Relaxed point defects in InGaAs2 (Pmc21)

Each is one defect in a periodic cell, named by the atoms that it adds and removes. Nearby atoms may have rearranged, and its site needn't be the most stable one. Unless it was free, the lattice is the bulk crystal's, which may come from another functional.

One interstitial In atom (As24Ga12In13, charge +1), relaxed in r2SCAN+rVV10:
49
Lattice="0 7.1794 -6.8137 0 7.1794 6.8137 12.3566 0 0" pbc="T T T"
As 2.057 6.095 -4.368
As 6.141 6.104 -4.368
As 10.281 6.085 -4.376
As 0.076 9.463 -4.176
As 4.112 9.494 -4.179
As 8.132 9.463 -4.167
In 0 4.828 -3.421
In 4.099 4.799 -3.413
In 8.199 4.833 -3.428
Ga 2.116 8.311 -3.377
Ga 6.097 8.313 -3.371
Ga 10.287 8.324 -3.444
As 10.273 8.373 -0.995
As 10.28 1.154 -0.922
As 2.036 8.265 -0.941
As 6.151 8.262 -0.94
As 0.003 4.901 -0.788
As 4.092 4.88 -0.786
As 8.193 4.894 -0.792
As 4.103 12.014 -0.774
As 8.214 12.091 -0.738
As 12.343 12.085 -0.744
In 0.184 2.305 -0.089
In 8.022 2.302 -0.082
Ga 10.276 6.159 -0.055
In 4.101 2.398 0.015
Ga 2.053 6.023 -0.022
Ga 6.144 6.016 -0.026
In 4.095 9.53 0.004
In 8.189 9.581 0.008
In 12.354 9.579 0.012
Ga 2.071 13.164 0
Ga 6.13 13.171 0
Ga 10.284 13.238 -0.017
In 10.276 3.616 1.272
As 2.07 6.1 2.425
As 6.141 6.098 2.421
As 10.281 6.179 2.497
As 4.1 9.491 2.616
As 8.199 9.505 2.634
As 12.351 9.5 2.638
Ga 2.058 8.342 3.342
Ga 6.143 8.34 3.339
In 4.108 4.816 3.417
Ga 10.274 8.44 3.447
In 0.047 4.857 3.458
In 8.161 4.857 3.464
As 2.157 8.186 5.787
As 6.046 8.192 5.782

One interstitial In atom (As24Ga12In13, charge +2, atomic moments summing to 0.6 μB), relaxed in r2SCAN+rVV10:
49
Lattice="0 7.1794 -6.8137 0 7.1794 6.8137 12.3566 0 0" pbc="T T T"
As 2.042 6.088 -4.369
As 6.144 6.084 -4.355
As 10.269 6.08 -4.369
As 0.032 9.481 -4.185
As 4.115 9.495 -4.181
As 8.177 9.488 -4.173
In 4.086 4.801 -3.402
In 8.21 4.808 -3.411
In 12.336 4.818 -3.42
Ga 2.121 8.301 -3.405
Ga 6.106 8.298 -3.393
Ga 10.286 8.307 -3.425
As 2.033 8.262 -0.968
As 6.174 8.263 -0.959
As 10.281 8.402 -0.987
As 10.277 1.127 -0.936
As 4.097 4.896 -0.782
As 8.22 4.895 -0.771
As 12.338 4.903 -0.782
As 4.106 12.022 -0.771
As 8.214 12.097 -0.731
As 12.345 12.09 -0.735
In 0.164 2.29 -0.113
In 8.03 2.28 -0.099
Ga 10.284 6.195 -0.075
In 4.1 2.419 0.017
Ga 2.047 6.025 -0.017
Ga 6.146 6.026 -0.012
In 4.096 9.525 -0.012
In 0.018 9.585 0.013
In 8.189 9.593 0.01
Ga 2.072 13.166 0.003
Ga 6.135 13.168 0.016
Ga 10.284 13.225 -0.005
In 10.278 3.633 1.261
As 2.069 6.101 2.424
As 6.125 6.106 2.426
As 10.276 6.135 2.474
As 4.098 9.497 2.608
As 8.203 9.48 2.634
As 12.355 9.488 2.636
Ga 2.065 8.342 3.348
Ga 6.135 8.346 3.349
In 4.1 4.815 3.425
Ga 10.284 8.44 3.432
In 0.06 4.866 3.478
In 8.134 4.875 3.481
As 2.165 8.195 5.795
As 6.034 8.194 5.795

In in place of one As atom (As23Ga12In13, charge -2), loosely relaxed in r2SCAN+rVV10:
48
Lattice="0 7.1794 -6.8137 0 7.1794 6.8137 12.3566 0 0" pbc="T T T"
As 2.152 6.046 -4.365
As 10.215 6.048 -4.368
As 6.188 6.105 -4.367
As 4.126 9.451 -4.172
As 8.217 9.455 -4.174
In 12.348 9.458 -4.181
In 0.005 4.863 -3.496
In 4.17 4.772 -3.389
In 8.202 4.769 -3.386
Ga 2.081 8.301 -3.408
Ga 10.259 8.303 -3.406
Ga 6.175 8.372 -3.448
As 2.067 1.098 -1.038
As 10.305 1.103 -1.036
As 6.181 8.255 -0.982
As 6.181 1.093 -0.948
As 0.001 4.927 -0.874
As 2.1 8.266 -0.935
As 10.255 8.263 -0.932
As 4.119 4.877 -0.757
As 8.239 4.874 -0.758
As 4.12 12.062 -0.792
As 8.24 12.063 -0.793
As 0.002 12.129 -0.719
In 0.009 2.412 -0.05
In 0 9.572 -0.053
In 4.092 2.355 0.01
In 8.272 2.351 0.008
Ga 2.04 6.032 -0.004
Ga 6.18 6.017 -0.005
Ga 10.319 6.029 0
In 4.142 9.553 0.003
In 8.217 9.555 0.01
Ga 2.08 13.24 -0.002
Ga 6.181 13.197 -0.02
Ga 10.283 13.243 -0.005
As 2.05 6.133 2.443
As 10.31 6.131 2.447
As 6.176 6.038 2.453
As 4.179 9.469 2.626
As 8.172 9.465 2.633
As 12.355 9.501 2.601
Ga 2.094 8.365 3.338
Ga 10.265 8.365 3.34
In 4.075 4.786 3.381
In 8.28 4.789 3.378
Ga 6.174 8.269 3.412
In 0.004 4.829 3.45

In in place of one As atom (As23Ga12In13, charge -1, atomic moments summing to 0.6 μB), loosely relaxed in r2SCAN+rVV10:
48
Lattice="0 7.1794 -6.8137 0 7.1794 6.8137 12.3566 0 0" pbc="T T T"
As 2.1 6.121 -4.356
As 6.183 6.08 -4.369
As 10.254 6.109 -4.369
In 12.344 9.442 -4.196
As 4.177 9.476 -4.188
As 8.171 9.474 -4.195
In 0 4.851 -3.485
In 4.124 4.803 -3.398
In 8.236 4.793 -3.401
Ga 6.177 8.335 -3.436
Ga 2.155 8.39 -3.377
Ga 10.186 8.372 -3.383
As 6.179 1.085 -0.963
As 6.183 8.257 -0.98
As 0.004 4.896 -0.866
As 10.254 8.246 -0.924
As 2.104 8.251 -0.921
As 4.128 4.871 -0.767
As 8.237 4.867 -0.772
As 4.122 12.059 -0.784
As 8.233 12.056 -0.791
As 0.003 12.097 -0.679
In 0.002 2.375 -0.078
In 8.261 2.348 -0.015
In 4.102 2.352 -0.008
Ga 2.049 5.998 -0.019
Ga 6.185 6.02 -0.014
Ga 10.317 5.994 -0.019
In 0 9.533 -0.038
In 4.143 9.554 0.006
In 8.222 9.553 0.008
Ga 2.089 13.237 0.004
Ga 6.18 13.197 -0.02
Ga 10.268 13.234 -0.008
As 2.056 6.083 2.432
As 6.179 6.087 2.441
As 10.311 6.074 2.432
As -0.001 9.486 2.604
As 4.139 9.479 2.626
As 8.213 9.47 2.628
Ga 2.079 8.34 3.343
Ga 10.281 8.334 3.339
In 4.117 4.802 3.393
In 8.242 4.8 3.386
Ga 6.173 8.321 3.398
In 0.011 4.881 3.526
As 2.07 8.263 5.775
As 10.296 8.261 5.771

As in place of one Ga atom (As49Ga23In24, charge +2), relaxed in r2SCAN+rVV10:
96
Lattice="12.3566 -7.1794 0 12.3566 7.1794 0 0 -7.1794 13.6274" pbc="T T T"
In 8.241 2.35 0.001
In 12.359 2.342 -0.001
In 16.475 2.342 0
In 20.593 2.35 0.001
As 2.06 -1.076 2.428
As 6.178 -1.08 2.437
As 10.289 -1.076 2.445
As 14.417 -1.081 2.399
As 18.543 -1.076 2.445
As 22.655 -1.08 2.436
As 8.237 -4.868 2.632
As 12.357 -4.876 2.629
As 16.475 -4.877 2.63
As 8.239 2.312 2.632
As 12.356 2.315 2.641
As 16.477 2.315 2.642
In 12.366 -2.353 3.336
In 16.466 -2.354 3.336
Ga 14.416 1.153 3.328
Ga 10.293 -6.01 3.38
Ga 14.416 -6.01 3.373
In 8.233 -2.358 3.401
In 20.6 -2.357 3.401
In 4.117 -2.345 3.398
Ga 6.183 1.17 3.381
Ga 10.295 1.173 3.378
Ga 18.538 1.173 3.378
In 12.359 4.834 3.398
As 6.192 -6.099 5.837
As 10.302 -6.095 5.84
As 14.416 -6.146 5.828
As 18.532 -6.095 5.84
As 10.285 1.081 5.837
As 14.417 1.087 5.848
As 12.359 -9.506 6.034
As 4.117 -2.327 6.034
As 8.259 -2.313 6.036
As 12.364 -2.334 6.024
As 16.469 -2.334 6.025
As 20.574 -2.313 6.036
Ga 10.293 -8.354 6.803
Ga 14.417 -8.383 6.813
In 12.387 -4.896 6.849
In 16.446 -4.897 6.849
In 8.248 -4.826 6.831
In 20.586 -4.826 6.832
Ga 6.183 -1.175 6.803
As 14.417 -1.174 6.808
Ga 10.28 -1.131 6.833
Ga 18.554 -1.131 6.834
In 4.173 -4.826 6.851
In 12.305 2.354 6.851
As 10.294 -8.252 9.255
As 14.417 -8.257 9.262
As 18.541 -8.253 9.255
As 6.192 -8.244 9.272
As 10.286 -1.065 9.271
As 14.418 -1.078 9.285
As 12.339 -12.029 9.466
As 8.24 -4.864 9.458
As 12.356 -4.884 9.464
As 16.477 -4.885 9.463
As 20.593 -4.864 9.459
As 4.138 -4.849 9.466
In 8.252 -9.534 10.237
In 12.353 -9.51 10.231
In 16.482 -9.509 10.231
Ga 6.188 -5.999 10.229
Ga 10.287 -6.014 10.221
Ga 14.416 -6.016 10.219
Ga 18.547 -6.015 10.221
Ga 22.645 -6 10.229
Ga 2.06 -5.934 10.184
In 8.227 -2.355 10.236
In 12.304 -2.384 10.223
In 16.531 -2.385 10.222
As 2.061 -6.121 12.638
As 6.183 -6.106 12.674
As 10.298 -6.109 12.672
As 14.417 -6.104 12.665
As 18.536 -6.109 12.672
As 22.651 -6.106 12.674
As 8.239 -9.496 12.864
As 12.352 -9.502 12.857
As 16.481 -9.502 12.857
As 8.238 -2.317 12.863
As 12.362 -2.319 12.852
As 16.471 -2.319 12.852
In 12.36 -12.018 13.613
Ga 2.06 -8.361 13.603
Ga 6.18 -8.357 13.606
Ga 10.298 -8.358 13.611
Ga 14.417 -8.364 13.562
Ga 18.536 -8.358 13.612
Ga 22.653 -8.356 13.606
In 4.117 -4.838 13.614

As in place of one In atom (As49Ga24In23, charge +2), relaxed in r2SCAN+rVV10:
96
Lattice="12.3566 -7.1794 0 12.3566 7.1794 0 0 -7.1794 13.6274" pbc="T T T"
In 8.232 -4.762 0.04
In 16.482 -4.762 0.04
Ga 10.244 -1.215 0.023
Ga 14.47 -1.214 0.024
In 12.357 2.334 0.015
Ga 10.351 5.998 0.021
Ga 14.364 5.997 0.022
As 6.177 -1.066 2.449
As 18.538 -1.067 2.449
As 12.358 -4.861 2.511
As 2.063 -1.093 2.457
As 10.279 -1.064 2.458
As 14.437 -1.064 2.458
As 22.652 -1.092 2.456
As 8.238 2.324 2.627
As 12.358 2.32 2.643
As 16.479 2.323 2.627
As 8.213 -4.842 2.654
As 16.502 -4.842 2.654
Ga 10.25 -6.018 3.342
Ga 14.466 -6.019 3.342
In 4.137 -2.355 3.428
In 20.579 -2.355 3.428
In 8.227 -2.332 3.447
In 12.358 -2.307 3.385
In 16.488 -2.332 3.447
Ga 6.198 1.175 3.408
Ga 10.293 1.198 3.394
Ga 14.423 1.198 3.394
Ga 18.519 1.174 3.409
In 12.358 4.828 3.431
As 10.316 -6.083 5.805
As 14.4 -6.084 5.806
As 10.286 1.082 5.844
As 14.429 1.082 5.844
As 6.175 -6.091 5.861
As 18.539 -6.091 5.861
As 12.357 -2.324 6.025
As 12.358 -9.487 6.05
As 4.119 -2.305 6.056
As 8.238 -2.305 6.069
As 16.477 -2.305 6.069
As 20.596 -2.305 6.056
Ga 10.302 -8.339 6.774
Ga 14.413 -8.339 6.774
In 4.116 -4.819 6.83
In 8.249 -4.827 6.801
In 12.358 -4.827 6.823
In 16.466 -4.827 6.801
In 20.599 -4.819 6.829
Ga 6.177 -1.162 6.799
Ga 10.301 -1.163 6.789
Ga 14.413 -1.163 6.789
Ga 18.537 -1.162 6.799
In 12.358 2.349 6.762
As 10.295 -8.235 9.243
As 14.419 -8.236 9.243
As 6.173 -8.242 9.252
As 18.542 -8.241 9.253
As 10.304 -1.056 9.26
As 14.41 -1.056 9.26
As 12.358 -12.026 9.404
As 8.24 -4.86 9.443
As 16.474 -4.86 9.443
As 4.11 -4.858 9.469
As 12.357 -4.861 9.451
As 20.604 -4.858 9.469
In 8.236 -9.514 10.192
In 12.357 -9.53 10.163
In 16.479 -9.514 10.192
Ga 2.025 -5.972 10.175
Ga 6.177 -5.998 10.201
Ga 10.296 -5.998 10.204
Ga 14.418 -5.998 10.205
Ga 18.536 -5.997 10.2
Ga 22.69 -5.972 10.174
In 8.242 -2.343 10.202
In 12.357 -2.345 10.2
In 16.472 -2.342 10.202
As 6.143 -6.079 12.661
As 10.315 -6.149 12.661
As 14.399 -6.149 12.662
As 18.571 -6.08 12.661
As 1.972 -6.027 12.713
As 22.742 -6.027 12.712
As 8.201 -9.466 12.83
As 16.514 -9.466 12.83
As 8.277 -2.272 12.841
As 12.358 -2.33 12.838
As 16.438 -2.272 12.841
As 12.357 -9.591 12.864
As 12.357 -12.008 13.612
Ga 6.15 -8.33 13.625
Ga 18.565 -8.33 13.625
In 8.248 -4.824 13.619
In 16.466 -4.825 13.62

Ga in place of one As atom (As47Ga25In24, charge -2), relaxed in r2SCAN+rVV10:
96
Lattice="12.3566 -7.1794 0 12.3566 7.1794 0 0 -7.1794 13.6274" pbc="T T T"
Ga 2.063 -1.155 0
Ga 22.649 -1.153 0.002
In 4.088 2.325 0.025
In 8.234 2.347 0.009
In 16.476 2.347 0.008
In 20.624 2.325 0.024
In 12.356 2.357 0.012
In 12.357 -4.824 0.139
As 2.097 -1.08 2.457
As 6.194 -1.088 2.456
As 10.324 -1.064 2.452
As 14.387 -1.063 2.452
As 18.516 -1.089 2.456
As 22.614 -1.079 2.458
As 8.245 2.297 2.643
As 16.462 2.297 2.642
As 8.199 -4.904 2.652
Ga 12.354 -4.906 2.675
As 16.506 -4.904 2.652
As 12.354 2.328 2.651
Ga 10.342 -5.958 3.363
Ga 14.363 -5.962 3.367
In 12.356 -2.474 3.367
In 4.128 -2.373 3.398
In 8.272 -2.377 3.381
In 16.438 -2.378 3.381
In 20.582 -2.373 3.398
Ga 6.197 1.166 3.387
Ga 10.299 1.166 3.389
Ga 14.408 1.167 3.388
Ga 18.509 1.164 3.387
In 12.356 4.864 3.385
As 6.174 -6.112 5.853
As 10.272 -6.122 5.852
As 14.431 -6.123 5.854
As 18.529 -6.112 5.853
As 10.292 1.072 5.854
As 14.41 1.072 5.854
As 12.355 -9.485 6.04
As 4.121 -2.318 6.043
As 8.244 -2.322 6.034
As 12.354 -2.293 6.034
As 16.464 -2.322 6.034
As 20.587 -2.317 6.043
Ga 10.289 -8.345 6.812
Ga 14.421 -8.346 6.813
In 4.117 -4.833 6.813
In 8.244 -4.838 6.828
In 12.35 -4.829 6.77
In 16.458 -4.839 6.827
In 20.585 -4.832 6.813
Ga 6.186 -1.185 6.797
Ga 10.308 -1.185 6.806
Ga 14.401 -1.185 6.806
Ga 18.523 -1.185 6.798
In 12.351 2.359 6.819
As 6.18 -8.262 9.262
As 10.291 -8.264 9.266
As 14.417 -8.265 9.267
As 18.529 -8.263 9.261
As 10.291 -1.08 9.26
As 14.417 -1.081 9.261
As 4.121 -4.866 9.446
As 12.354 -4.87 9.429
As 20.588 -4.867 9.446
As 12.355 -12.053 9.451
As 8.23 -4.863 9.465
As 16.479 -4.863 9.464
In 8.238 -9.538 10.246
In 12.354 -9.529 10.234
In 16.47 -9.538 10.247
Ga 2.069 -6.017 10.216
Ga 6.175 -6.01 10.215
Ga 10.3 -6.007 10.208
Ga 14.41 -6.006 10.207
Ga 18.535 -6.011 10.215
Ga 22.641 -6.017 10.217
In 12.354 -2.359 10.228
In 8.235 -2.348 10.242
In 16.475 -2.349 10.241
As 2.03 -6.095 12.646
As 22.682 -6.094 12.647
As 6.169 -6.104 12.671
As 10.297 -6.101 12.665
As 14.414 -6.101 12.664
As 18.542 -6.105 12.671
As 12.356 -9.505 12.837
As 8.246 -9.505 12.876
As 16.466 -9.505 12.877
As 8.232 -2.314 12.871
As 12.355 -2.308 12.863
As 16.48 -2.314 12.87
Ga 6.187 -8.356 13.625
Ga 10.316 -8.354 13.625
Ga 14.395 -8.354 13.624
Ga 18.525 -8.357 13.625
